Relaxed surfaces of Ca3Te4In2 (P-3m1)

Miller indices refer to the conventional cell with roughly a = 4.5 Å, c = 16.5 Å. A slab's termination, or an adsorbate's site, needn't be the most stable one. Unless it was free, the lattice is the bulk crystal's, which may come from another functional.

A (0001) slab (3 Ca, 2 In and 4 Te atoms), relaxed in r2SCAN:
9
Lattice="4.5355 0 0 -2.2678 3.9279 0 0 0 29.5742" pbc="T T F"
In 2.268 1.309 7.448
Te 0 0 9.274
Ca 0 2.619 11.122
Te 2.268 1.309 12.953
Ca 0 0 14.787
Te 0 2.619 16.621
Ca 2.268 1.309 18.452
Te 0 0 20.3
In 0 2.619 22.126

A (01-13) slab (12 Ca, 8 In and 16 Te atoms), relaxed in r2SCAN:
36
Lattice="4.5355 0 0 -2.2678 20.2377 0 0 0 24.6414" pbc="T T F"
In 2.268 6.509 7.31
Te 0 4.325 7.397
In 0 9.154 7.542
Te 2.268 20.137 7.5
Te 2.268 11.319 7.562
Te 2.268 15.726 7.613
Ca 2.268 2.126 7.654
Ca 0 13.551 7.823
Ca 0 17.948 7.782
Ca 0 4.491 10.543
Te 2.268 6.796 10.546
In 2.268 11.239 10.645
In 0 8.94 10.652
Ca -2.268 20.235 10.712
Te 2.268 2.242 10.75
Ca 2.268 15.755 10.846
Te 0 13.477 10.935
Te 0 17.981 10.888
Te 0 9.048 13.706
Te 0 4.543 13.753
Ca 2.268 6.769 13.795
Te 0 0.045 13.891
Ca 2.268 2.29 13.929
In 2.268 11.286 13.997
In 0 13.585 13.989
Te 2.268 15.729 14.096
Ca 0 18.034 14.098
Ca 0 8.974 16.818
Ca 0 4.577 16.859
Ca 0 0.161 16.987
Te 2.268 6.799 17.028
Te 2.268 2.388 17.141
Te 2.268 11.206 17.079
In 0 13.371 17.099
Te 0 18.2 17.245
In 2.268 16.016 17.332
